Relaxed structures from a DFT study of Y on Si's site in a stack of amorphous SiO2 between Mo(110) electrodes with 1.8 more O per nm²

They can include metastable forms and reference structures, such as a clean host or a free molecule. Learned potentials proposed many of the starting structures, and made any amorphous part.

A periodic cell (Mo80O88Si41Y), relaxed in r2SCAN:
210
Lattice="10.3305 0 0 -0.961 10.8722 0 0.6395 -0.0669 28.3016" pbc="T T T"
Mo 0.199 2.442 0.005
Mo 0.088 5.13 0.018
Mo 8.118 0.458 0.148
Mo 2.915 1.705 0.115
Mo 7.965 3.084 0.071
Mo 5.287 3.762 0.084
Mo 2.74 4.281 0.076
Mo 7.713 5.866 0.131
Mo 5.078 6.432 0.066
Mo 2.429 7.17 0.076
Mo -0.128 7.766 0.109
Mo 7.342 8.538 0.083
Mo -0.498 10.674 0.076
Mo 2.07 9.836 0.18
Mo 9.331 1.367 2.243
Mo 1.412 3.402 2.244
Mo 3.838 5.445 2.224
Mo 8.868 6.787 2.234
Mo 6.196 7.499 2.212
Mo 8.645 9.506 2.212
Mo 5.978 10.236 2.218
Mo 3.389 10.845 2.2
Mo 1.639 0.707 2.286
Mo 6.69 2.078 2.264
Mo 4.102 2.709 2.266
Mo 9.105 4.082 2.259
Mo 6.475 4.767 2.25
Mo 1.182 6.106 2.276
Mo 3.594 8.149 2.265
Mo 0.948 8.845 2.262
Mo 8.149 0.358 4.475
Mo 5.52 1.024 4.477
Mo 2.861 1.689 4.475
Mo 0.208 2.401 4.511
Mo 7.923 3.059 4.475
Mo 5.269 3.739 4.505
Mo 2.63 4.408 4.482
Mo -0.019 5.107 4.503
Mo 7.662 5.784 4.478
Mo 5.02 6.453 4.48
Mo 2.397 7.128 4.482
Mo -0.254 7.817 4.479
Mo 7.416 8.508 4.468
Mo 4.796 9.167 4.469
Mo 2.152 9.858 4.488
Mo -0.511 10.558 4.488
Mo 3.366 10.851 6.639
Mo 1.644 0.699 6.73
Mo 4.057 2.704 6.74
Mo 1.406 3.394 6.716
Mo 9.084 4.09 6.746
Mo 6.455 4.737 6.707
Mo 3.807 5.45 6.735
Mo 8.846 6.815 6.703
Mo 6.237 7.486 6.691
Mo 3.6 8.124 6.722
Mo 0.965 8.832 6.661
Mo 8.647 9.524 6.715
Mo 5.98 10.189 6.726
Mo 9.337 1.365 6.774
Mo 6.691 2.041 6.785
Mo 1.174 6.099 6.754
Mo 2.946 1.591 8.81
Mo -0.117 5.045 8.838
Mo 4.817 9.293 8.807
Mo 2.204 9.881 8.801
Mo 8.29 0.333 8.88
Mo 7.607 5.82 8.862
Mo 5.07 6.403 8.861
Mo -0.283 7.853 8.869
Mo -0.405 10.361 8.917
Mo 5.54 1.073 8.964
Mo 0.111 2.482 8.981
Mo 7.777 3.089 9.006
Mo 5.115 3.881 9
Mo 2.51 4.283 9.002
Mo 2.442 7.247 8.967
Mo 7.344 8.54 8.979
O 1.794 2.628 10.066
O 6.18 2.545 10.328
O 9.263 6.307 10.318
O 9.939 0.649 10.4
O 3.972 6.868 10.588
O 6.97 8.399 10.878
Si 1.217 8.678 10.853
Si 3.991 5.26 11.03
O 2.302 5.028 11.206
Si 9.704 6.559 11.898
O 0.623 7.594 11.948
O 1.906 9.786 11.853
Si 9.841 0.57 12.05
O 9.15 1.976 12.396
O 4.625 4.76 12.401
O -0.06 5.113 12.403
Si 7.515 8.574 12.381
O 8.202 10.049 12.472
Si 1.499 4.663 12.585
Y 5.758 3.017 12.68
O 8.505 7.302 12.684
O 0.894 0.595 12.871
O 1.73 3.101 12.925
O 7.586 3.991 12.923
O 4.172 10.078 13.118
Si 2.562 10.22 13.257
O 6.347 8.551 13.477
O 3.265 0.962 13.555
Si 8.448 2.828 13.601
Si 1.79 1.669 13.672
O 2.094 5.537 13.782
O 7.288 1.753 14.049
Si 5.189 9.386 14.215
O 2.01 9.307 14.489
O 9.498 3.272 14.751
O 4.318 8.302 15.046
O 5.422 2.708 15.099
O 5.73 10.565 15.131
O 1.326 1.903 15.213
Si 2.332 5.411 15.372
Si 6.539 1.292 15.557
O 3.824 4.819 15.583
Si 2.815 8.415 15.613
Si 0.335 3.049 15.866
O 2.209 6.937 15.901
O 1.205 4.423 16.031
Si 4.929 3.822 16.195
O 7.798 1.76 16.487
O 6.288 4.582 16.716
O 5.487 0.913 16.815
O 2.788 9.209 17.016
O 10.036 2.584 17.304
O 5.248 6.902 17.325
O 4.239 3.124 17.48
Si 8.781 1.587 17.724
Si 6.396 5.786 17.787
O 0.379 9.822 17.786
O 9.346 0.081 17.875
Si 4.582 1.607 17.928
O 3.19 0.796 17.999
O 7.95 6.211 18.034
Si 1.939 10.088 18.059
Si 9.397 10.024 18.698
O 2.895 6.247 18.824
Si 4.459 6.709 18.765
O 8.744 8.562 18.912
O 7.981 1.826 19.144
O 0.175 6.56 19.059
Si 8.919 6.972 19.118
O 5.568 5.554 19.22
O 5.33 1.638 19.371
O 4.652 8.089 19.543
O 2.321 9.64 19.548
Si 1.601 6.31 19.836
Si 6.741 1.198 20.015
O 5.802 10.439 20.104
O 9.811 10.709 20.12
O 8.344 6.628 20.59
O 1.478 4.933 20.683
Si 5.185 9.068 20.697
O 1.934 7.466 20.92
Si 2.34 9.031 21.027
O 6.797 1.728 21.549
O 6.386 8.317 21.474
O 3.844 9.285 21.619
Si -0.196 10.523 21.702
Si 7.343 7.04 21.773
O 1.195 9.727 21.923
Si 1.29 4.368 22.178
O 6.439 5.785 22.191
O 10.281 3.444 22.263
O 8.837 9.748 22.291
O 0.97 1.03 22.52
O 2.516 3.368 22.622
O 8.873 1.27 23.119
Si 7.294 1.581 23.067
O 8.189 7.412 23.107
Si 10.266 2.089 23.169
O 4.882 4.173 23.293
O 1.241 5.587 23.258
Si 5.738 5.494 23.6
Si 8.36 8.933 23.594
O 7.22 2.991 23.827
O 6.443 0.491 23.918
Si 3.54 3.512 23.861
O 4.791 6.693 24.087
O 7.021 9.371 24.4
O 9.623 9.027 24.61
O 10.614 2.545 24.694
O 4.32 9.106 24.749
O 3.944 2.223 24.763
O 6.801 5.266 24.828
Si 1.729 5.634 24.822
O 2.908 4.535 24.941
Si 5.629 10.076 24.897
O 2.407 7.118 25.089
Si 7.187 3.752 25.225
Si 3.992 7.572 25.174
O 0.427 5.063 25.676
Si 10.303 3.454 26.043
O 8.582 3.607 26.054
O 5.995 3.133 26.16
Si 9.714 8.963 26.185
Si 4.463 2.359 26.334
O 5.692 10.437 26.49
O 4.557 7.407 26.731
O 0.857 9.25 26.826
O 9.224 7.545 26.867
O 8.765 10.058 26.976
O 2.411 5.543 27.255
Mo 5.437 9.083 28.163
Mo 6.108 0.846 28.251

A periodic cell (Mo80O88Si41Y), relaxed in r2SCAN:
210
Lattice="10.3305 0 0 -0.961 10.8722 0 0.6395 -0.0669 28.3016" pbc="T T T"
Mo 0.217 2.439 -0.001
Mo 0.107 5.128 0.01
Mo 8.136 0.454 0.143
Mo 2.931 1.701 0.111
Mo 7.984 3.082 0.065
Mo 5.304 3.759 0.077
Mo 2.759 4.275 0.067
Mo 7.73 5.862 0.127
Mo 5.095 6.43 0.058
Mo 2.447 7.166 0.067
Mo -0.115 7.76 0.102
Mo 7.362 8.534 0.074
Mo -0.48 10.674 0.07
Mo 2.086 9.832 0.169
Mo 9.35 1.364 2.237
Mo 1.431 3.4 2.238
Mo 6.493 4.764 2.244
Mo 3.856 5.443 2.216
Mo 8.887 6.784 2.228
Mo 6.215 7.496 2.204
Mo 8.664 9.503 2.206
Mo 5.997 10.233 2.211
Mo 3.408 10.842 2.192
Mo 1.658 0.704 2.28
Mo 6.708 2.075 2.257
Mo 4.12 2.706 2.259
Mo 9.124 4.08 2.252
Mo 1.201 6.104 2.268
Mo 3.613 8.147 2.256
Mo 0.967 8.844 2.253
Mo 8.167 0.354 4.468
Mo 5.538 1.02 4.471
Mo 2.88 1.686 4.468
Mo 0.226 2.398 4.505
Mo 7.941 3.056 4.468
Mo 5.288 3.736 4.498
Mo 2.649 4.405 4.476
Mo -0.001 5.104 4.496
Mo 7.681 5.782 4.471
Mo 5.038 6.45 4.472
Mo 2.416 7.125 4.474
Mo -0.234 7.814 4.472
Mo 7.435 8.505 4.461
Mo 4.815 9.164 4.461
Mo 2.171 9.855 4.481
Mo -0.492 10.555 4.481
Mo 3.384 10.849 6.632
Mo 1.662 0.696 6.723
Mo 4.076 2.701 6.733
Mo 1.425 3.391 6.709
Mo 9.102 4.087 6.74
Mo 6.474 4.735 6.7
Mo 3.826 5.447 6.728
Mo 1.194 6.097 6.747
Mo 8.865 6.812 6.696
Mo 6.255 7.483 6.684
Mo 3.618 8.121 6.715
Mo 0.984 8.829 6.654
Mo 8.665 9.521 6.707
Mo 6 10.186 6.719
Mo 9.355 1.361 6.767
Mo 6.709 2.038 6.779
Mo 2.964 1.589 8.804
Mo -0.098 5.042 8.831
Mo 4.835 9.292 8.801
Mo 2.221 9.879 8.794
Mo 8.307 0.332 8.873
Mo 7.626 5.818 8.856
Mo 5.089 6.401 8.854
Mo -0.262 7.851 8.862
Mo -0.385 10.358 8.912
Mo 5.559 1.071 8.957
Mo 0.129 2.479 8.975
Mo 7.797 3.086 8.999
Mo 5.134 3.879 8.995
Mo 2.529 4.28 8.996
Mo 2.462 7.246 8.959
Mo 7.361 8.538 8.971
O 1.812 2.626 10.06
O 6.198 2.542 10.32
O 9.283 6.304 10.31
O 9.953 0.64 10.393
O 3.991 6.867 10.581
Si 1.24 8.678 10.848
O 6.991 8.395 10.871
Si 4.013 5.258 11.024
O 2.324 5.024 11.199
Si 9.723 6.555 11.89
O 0.639 7.595 11.941
O 1.948 9.773 11.85
Si 9.86 0.56 12.043
O 9.173 1.967 12.394
O 4.647 4.76 12.395
O -0.039 5.11 12.394
Si 7.533 8.566 12.374
O 8.224 10.039 12.47
Si 1.52 4.658 12.578
Y 5.776 3.014 12.676
O 8.522 7.293 12.678
O 0.919 0.587 12.855
O 1.746 3.096 12.917
O 7.607 3.982 12.916
O 4.203 10.092 13.135
Si 2.591 10.219 13.256
O 3.286 0.961 13.546
O 6.364 8.539 13.469
Si 8.468 2.821 13.595
Si 1.809 1.663 13.661
O 2.116 5.531 13.775
O 7.312 1.743 14.047
Si 5.221 9.383 14.221
O 2.033 9.305 14.486
O 9.514 3.265 14.747
O 5.447 2.715 15.084
O 4.343 8.306 15.051
O 5.795 10.55 15.135
O 1.343 1.893 15.202
Si 2.353 5.406 15.365
Si 6.564 1.281 15.548
O 3.846 4.821 15.58
Si 2.835 8.411 15.61
Si 0.356 3.041 15.858
O 2.229 6.933 15.892
O 1.227 4.415 16.022
Si 4.953 3.82 16.185
O 7.794 1.767 16.506
O 6.308 4.581 16.715
O 5.476 0.889 16.768
O 2.801 9.199 17.016
O 10.057 2.573 17.294
O 5.274 6.902 17.323
O 4.263 3.112 17.465
Si 8.801 1.583 17.723
Si 6.418 5.783 17.786
O 0.391 9.821 17.775
O 9.357 0.072 17.865
Si 4.602 1.592 17.903
O 3.207 0.788 17.998
O 7.973 6.203 18.034
Si 1.951 10.081 18.055
Si 9.411 10.019 18.689
O 2.919 6.247 18.819
Si 4.482 6.71 18.761
O 8.761 8.557 18.906
O 0.199 6.562 19.058
Si 8.942 6.968 19.117
O 8.018 1.821 19.154
O 5.589 5.554 19.219
O 5.368 1.618 19.335
O 4.672 8.093 19.536
O 2.325 9.628 19.545
Si 1.625 6.307 19.833
Si 6.768 1.192 20.008
O 5.836 10.433 20.11
O 9.826 10.704 20.113
O 8.369 6.626 20.59
O 1.501 4.926 20.673
Si 5.207 9.064 20.696
O 1.963 7.456 20.922
Si 2.357 9.024 21.024
O 6.799 1.732 21.54
O 6.401 8.305 21.474
O 3.863 9.287 21.612
Si -0.18 10.517 21.695
Si 7.366 7.033 21.773
O 1.209 9.718 21.918
O 10.299 3.44 22.25
Si 1.309 4.362 22.168
O 6.468 5.774 22.191
O 8.853 9.742 22.284
O 0.987 1.024 22.511
O 2.533 3.36 22.614
O 8.888 1.269 23.093
Si 7.308 1.577 23.054
O 8.209 7.406 23.108
Si 10.281 2.084 23.155
O 1.259 5.581 23.247
O 4.899 4.166 23.281
Si 5.755 5.485 23.595
Si 8.381 8.93 23.59
O 7.238 2.983 23.823
O 6.463 0.482 23.904
Si 3.557 3.506 23.853
O 4.81 6.688 24.077
O 7.044 9.368 24.399
O 9.648 9.027 24.603
O 10.623 2.54 24.683
O 4.34 9.1 24.743
O 3.963 2.22 24.756
O 6.806 5.253 24.832
Si 1.747 5.63 24.811
O 2.928 4.532 24.93
Si 5.649 10.072 24.889
O 2.425 7.113 25.079
Si 7.204 3.741 25.223
Si 4.011 7.566 25.165
O 0.447 5.058 25.666
Si 10.321 3.449 26.034
O 8.602 3.603 26.049
O 6.023 3.104 26.159
Si 9.739 8.967 26.178
Si 4.478 2.353 26.328
O 5.709 10.438 26.481
O 4.576 7.398 26.722
O 0.88 9.254 26.822
O 9.248 7.548 26.858
O 8.787 10.06 26.967
O 2.43 5.538 27.247
Mo 6.126 0.841 28.246
Mo 5.458 9.079 28.155

A periodic cell (Mo80O88Si41Y), relaxed in r2SCAN:
210
Lattice="10.3305 0 0 -0.961 10.8722 0 0.6395 -0.0669 28.3016" pbc="T T T"
Mo 0.049 5.149 -0.001
Mo 8.081 0.475 0.132
Mo 2.874 1.728 0.106
Mo 7.927 3.111 0.059
Mo 5.246 3.788 0.07
Mo 2.7 4.306 0.058
Mo 7.671 5.89 0.119
Mo 5.043 6.451 0.053
Mo 2.391 7.196 0.057
Mo -0.163 7.777 0.124
Mo 7.301 8.563 0.078
Mo -0.539 10.707 0.066
Mo 2.03 9.86 0.161
Mo 4.309 0.001 2.185
Mo 9.29 1.394 2.232
Mo 6.652 2.103 2.247
Mo 4.064 2.736 2.249
Mo 1.371 3.43 2.232
Mo 9.067 4.107 2.243
Mo 6.436 4.791 2.239
Mo 3.796 5.473 2.206
Mo 8.828 6.812 2.227
Mo 6.154 7.527 2.197
Mo 3.55 8.177 2.248
Mo 8.604 9.534 2.205
Mo 5.937 10.264 2.206
Mo 1.597 0.736 2.277
Mo 1.143 6.131 2.262
Mo 0.909 8.875 2.254
Mo 8.106 0.388 4.463
Mo 5.475 1.054 4.463
Mo 2.817 1.721 4.461
Mo 0.164 2.43 4.501
Mo 7.881 3.086 4.463
Mo 5.225 3.768 4.487
Mo 2.586 4.437 4.464
Mo -0.063 5.137 4.492
Mo 7.621 5.812 4.463
Mo 4.975 6.485 4.463
Mo 2.35 7.162 4.466
Mo -0.297 7.848 4.466
Mo 7.375 8.539 4.457
Mo 4.752 9.202 4.451
Mo 2.106 9.893 4.476
Mo -0.555 10.59 4.479
Mo 4.28 0.021 6.623
Mo 1.597 0.735 6.726
Mo 4.009 2.746 6.723
Mo 1.361 3.427 6.704
Mo 9.038 4.119 6.733
Mo 6.415 4.769 6.688
Mo 3.757 5.49 6.705
Mo 1.129 6.134 6.736
Mo 8.803 6.849 6.7
Mo 6.192 7.521 6.666
Mo 3.546 8.168 6.699
Mo 0.908 8.873 6.657
Mo 8.599 9.562 6.701
Mo 5.93 10.223 6.708
Mo 9.294 1.393 6.773
Mo 6.651 2.071 6.767
Mo 2.889 1.629 8.8
Mo -0.155 5.069 8.822
Mo 5.031 6.453 8.796
Mo 4.758 9.332 8.791
Mo 2.134 9.913 8.797
Mo 8.253 0.35 8.887
Mo 5.481 1.106 8.936
Mo 7.569 5.851 8.851
Mo 2.384 7.3 8.94
Mo -0.321 7.89 8.865
Mo 7.299 8.585 8.941
Mo 0.064 2.522 8.978
Mo 7.726 3.126 8.993
Mo 5.063 3.92 8.954
Mo 2.473 4.33 8.994
Mo -0.453 10.395 8.962
O 1.751 2.684 10.057
O 6.119 2.586 10.242
O 9.256 6.31 10.315
O 9.826 0.61 10.491
O 3.912 6.997 10.504
O 7.014 8.326 10.834
Si 1.211 8.799 10.889
Si 3.949 5.398 10.965
O 2.29 5.121 11.243
Si 9.692 6.575 11.892
O 0.542 7.686 11.921
O 1.996 9.737 11.996
Si 9.738 0.459 12.134
O 4.708 4.986 12.279
Si 7.465 8.449 12.366
O -0.041 5.177 12.464
O 8.857 1.704 12.612
Si 1.512 4.711 12.624
O 8.186 9.895 12.568
O 8.451 7.198 12.709
Y 5.464 3.105 12.793
O 0.82 0.617 12.899
O 1.647 3.123 12.856
O 7.427 3.836 12.993
O 6.183 8.347 13.331
O 4.202 10.187 13.351
Si 2.575 10.316 13.373
O 3.223 1.059 13.509
Si 1.729 1.724 13.651
Si 8.219 2.69 13.731
O 2.165 5.473 13.87
Si 5.155 9.175 14.231
O 6.992 1.732 14.348
O 4.722 3.347 14.727
O 1.989 9.539 14.68
O 9.292 3.14 14.851
O 4.155 8.154 14.988
O 1.274 1.999 15.191
O 6.012 10.112 15.239
Si 2.103 5.55 15.486
Si 6.785 0.787 15.658
Si 2.711 8.451 15.668
O 1.814 7.113 15.833
Si 0.221 3.067 15.873
O 0.94 4.521 16.009
Si 4.681 4.07 16.121
O 3.531 5.217 16.135
O 5.358 0.932 16.376
O 6.159 4.682 16.578
O 7.88 1.285 16.694
O 2.973 9.099 17.135
O 10.015 2.573 17.339
O 4.241 3.095 17.355
O 5.345 7.054 17.379
Si 4.635 1.585 17.678
Si 6.381 5.798 17.721
O 9.693 0.014 17.931
O 3.287 0.717 17.875
Si 8.96 1.432 17.854
O 7.951 6.139 18.019
O 0.598 9.553 17.972
Si 2.123 10.018 18.158
Si 4.472 6.713 18.745
O 2.891 6.304 18.779
Si 9.587 9.868 18.802
O 5.56 1.533 19.013
O 0.174 6.463 19.032
O 8.783 8.48 18.956
O 5.513 5.474 19.113
Si 8.926 6.878 19.114
O 8.176 1.662 19.27
O 4.664 7.993 19.673
O 2.559 9.815 19.69
Si 1.614 6.328 19.802
Si 6.792 1.119 19.967
O 5.795 10.372 20.141
O -0.36 10.584 20.204
O 8.357 6.528 20.589
O 1.567 4.968 20.681
O 1.874 7.55 20.833
Si 5.229 9 20.778
Si 2.423 9.052 21.104
O 6.672 1.721 21.478
O 6.485 8.299 21.505
Si 7.393 6.983 21.786
O 3.92 9.179 21.752
Si -0.107 10.478 21.8
O 1.31 9.735 22.054
O 10.31 3.448 22.185
Si 1.319 4.374 22.155
O 6.439 5.763 22.19
O 8.903 9.71 22.338
O 0.989 1.022 22.558
O 2.52 3.353 22.61
O 8.846 1.301 22.921
Si 7.258 1.569 22.978
Si 10.241 2.099 23.099
O 8.247 7.35 23.115
O 1.25 5.581 23.245
O 4.868 4.161 23.287
Si 5.726 5.479 23.595
Si 8.386 8.876 23.61
O 6.474 0.439 23.84
O 7.194 2.947 23.803
Si 3.53 3.496 23.858
O 4.789 6.683 24.083
O 7.037 9.323 24.397
O 10.52 2.552 24.637
O 9.643 8.977 24.63
O 4.327 9.097 24.736
O 3.931 2.203 24.751
O 6.79 5.234 24.814
Si 1.719 5.625 24.817
O 2.893 4.516 24.938
Si 5.644 10.058 24.867
O 2.401 7.112 25.069
Si 7.163 3.715 25.201
Si 3.984 7.569 25.161
O 0.402 5.055 25.649
Si 10.269 3.444 26.012
O 8.551 3.592 26.041
O 5.974 3.107 26.145
Si 9.701 8.966 26.204
Si 4.436 2.349 26.327
O 5.691 10.46 26.45
O 4.536 7.412 26.723
O 0.84 9.268 26.844
O 9.194 7.554 26.885
O 8.742 10.074 26.958
O 2.373 5.563 27.233
Mo 5.397 9.116 28.145
Mo 6.081 0.864 28.234
Mo 0.803 2.395 28.288

A periodic cell (Mo80O88Si41Y), relaxed in r2SCAN:
210
Lattice="10.3305 0 0 -0.961 10.8722 0 0.6395 -0.0669 28.3016" pbc="T T T"
Mo 0.239 2.422 0.006
Mo 0.134 5.112 0.037
Mo 2.962 1.695 0.12
Mo 8.005 3.072 0.08
Mo 5.335 3.749 0.089
Mo 2.786 4.261 0.089
Mo 7.773 5.858 0.138
Mo 5.121 6.42 0.089
Mo 2.461 7.156 0.095
Mo -0.069 7.776 0.12
Mo 7.362 8.538 0.092
Mo -0.444 10.638 0.08
Mo 8.163 0.433 0.161
Mo 2.121 9.837 0.224
Mo 9.387 1.349 2.246
Mo 3.888 5.433 2.242
Mo 6.245 7.479 2.238
Mo 8.695 9.491 2.229
Mo 6.033 10.221 2.239
Mo 3.44 10.829 2.222
Mo 1.689 0.687 2.302
Mo 6.742 2.06 2.274
Mo 4.147 2.689 2.283
Mo 1.468 3.383 2.256
Mo 9.155 4.067 2.269
Mo 6.522 4.747 2.263
Mo 1.232 6.092 2.294
Mo 8.912 6.771 2.25
Mo 3.645 8.137 2.279
Mo 0.998 8.825 2.289
Mo 8.21 0.334 4.497
Mo 5.58 1.003 4.496
Mo 2.929 1.673 4.499
Mo 0.275 2.38 4.517
Mo 7.991 3.039 4.477
Mo 5.329 3.726 4.51
Mo 2.684 4.399 4.505
Mo 0.049 5.086 4.509
Mo 7.723 5.774 4.495
Mo 5.072 6.44 4.491
Mo 2.455 7.117 4.508
Mo -0.191 7.804 4.508
Mo 7.472 8.495 4.489
Mo 4.847 9.151 4.509
Mo 2.214 9.84 4.519
Mo -0.446 10.542 4.506
Mo 1.472 3.398 6.737
Mo 6.515 4.702 6.672
Mo 8.93 6.753 6.683
Mo 6.295 7.493 6.73
Mo 1.035 8.806 6.704
Mo 3.422 10.809 6.702
Mo 1.711 0.674 6.759
Mo 9.403 1.36 6.767
Mo 6.751 2.018 6.764
Mo 4.121 2.667 6.754
Mo 9.165 4.068 6.751
Mo 3.87 5.444 6.752
Mo 1.232 6.079 6.814
Mo 3.663 8.114 6.777
Mo 8.711 9.5 6.765
Mo 6.036 10.176 6.783
Mo 3.015 1.583 8.838
Mo 7.669 5.771 8.82
Mo 5.157 6.396 8.85
Mo 8.36 0.401 8.872
Mo -0.192 7.86 8.917
Mo 7.488 8.459 8.884
Mo 2.28 9.824 8.89
Mo -0.359 10.401 8.916
Mo 5.61 1.04 8.978
Mo 0.212 2.48 8.955
Mo 7.855 3.049 8.984
Mo 5.228 3.866 8.995
Mo 2.646 4.295 9.002
Mo -0.054 5.066 8.977
Mo 4.943 9.347 9.015
Mo 2.521 7.247 9.075
O 1.874 2.673 10.07
O 9.108 6.368 10.222
O 10.023 0.801 10.366
O 6.27 2.526 10.357
O 4.23 6.885 10.636
O 6.468 9.014 10.618
Si 4.321 5.26 11.029
Si 0.993 8.379 11.015
O 2.665 5.012 11.143
O 0.221 4.937 11.569
Si 9.344 6.392 11.905
O 1.451 9.711 11.889
Si 9.667 0.934 11.971
O 9.152 2.468 12.149
Si 7.244 8.957 12.063
O 0.338 7.385 12.169
O 8.224 7.696 12.153
Si 1.603 4.634 12.313
O 7.808 10.5 12.283
O 4.883 4.695 12.419
Y 5.422 2.689 12.471
O 1.921 3.105 12.802
O 8.533 5.238 12.79
O 3.859 9.997 12.856
O 0.597 0.79 12.966
Si 8.611 3.649 13.213
Si 2.277 10.159 13.18
O 6.191 8.826 13.291
O 3.084 0.9 13.516
O 7.139 3.114 13.468
Si 1.685 1.756 13.641
O 1.883 5.488 13.665
Si 4.986 9.601 13.964
O 1.884 9.278 14.486
O 6.367 0.184 14.581
O 9.544 3.552 14.557
O 4.324 8.649 15.081
O 1.28 2.086 15.179
O 5.32 2.546 15.179
Si 2.269 5.408 15.229
O 3.72 4.678 15.421
Si 2.794 8.477 15.582
Si 6.243 1.28 15.743
Si 0.241 3.226 15.761
O 2.357 6.935 15.752
O 1.139 4.56 16.054
Si 4.83 3.788 16.155
O 7.707 1.665 16.271
O 6.177 4.576 16.645
O 5.432 0.759 17.039
O 2.666 9.201 17.014
O 9.83 2.699 17.134
O 5.123 6.89 17.255
O 4.189 3.086 17.468
Si 8.66 1.629 17.582
Si 6.289 5.79 17.717
O 9.291 0.162 17.827
O 0.269 9.825 17.767
O 3.055 0.806 18.004
Si 4.45 1.598 18.039
O 7.841 6.226 17.964
Si 1.822 10.084 18.053
Si 4.355 6.707 18.714
Si 9.284 10.051 18.669
O 2.79 6.256 18.786
O 8.61 8.589 18.83
O 7.77 1.864 18.952
O 0.075 6.59 19.021
O 5.466 5.544 19.146
Si 8.812 6.998 19.053
O 5.176 1.671 19.48
O 4.582 8.084 19.491
O 2.237 9.654 19.53
Si 1.498 6.319 19.808
Si 6.654 1.209 19.978
O 5.7 10.449 20.007
O 9.698 10.7 20.105
O 8.239 6.651 20.519
Si 5.11 9.076 20.64
O 1.389 4.95 20.668
O 1.847 7.476 20.883
Si 2.263 9.034 21.007
O 6.326 8.357 21.417
O 6.867 1.7 21.503
O 3.777 9.286 21.571
Si 7.268 7.069 21.728
Si -0.265 10.539 21.689
O 1.124 9.736 21.896
O 6.361 5.821 22.146
Si 1.258 4.392 22.181
O 10.248 3.469 22.285
O 8.789 9.772 22.317
O 0.94 1.059 22.466
O 2.492 3.391 22.603
O 8.143 7.417 23.043
Si 7.296 1.564 23.055
O 8.876 1.284 23.164
Si 10.266 2.107 23.183
O 4.857 4.183 23.261
O 1.234 5.615 23.253
Si 5.716 5.499 23.581
Si 8.332 8.912 23.601
O 7.167 2.976 23.794
Si 3.525 3.518 23.849
O 6.438 0.456 23.871
O 4.784 6.694 24.102
O 6.999 9.341 24.41
O 9.598 8.946 24.611
O 3.946 2.236 24.75
O 0.331 2.545 24.697
O 6.815 5.26 24.771
Si 1.724 5.642 24.823
O 4.301 9.105 24.753
O 2.902 4.543 24.926
Si 5.614 10.069 24.898
O 2.404 7.119 25.102
Si 7.19 3.747 25.194
Si 3.989 7.571 25.195
O 0.434 5.063 25.676
O 8.594 3.588 26
O 6.003 3.149 26.144
Si 10.312 3.452 26.05
Si 9.716 8.916 26.19
Si 4.476 2.361 26.327
O 5.69 10.445 26.48
O 4.57 7.408 26.743
O 0.866 9.205 26.799
O 9.232 7.506 26.899
O 8.786 10.03 26.971
O 2.451 5.524 27.269
Mo 5.516 9.065 28.166
Mo 6.155 0.841 28.266
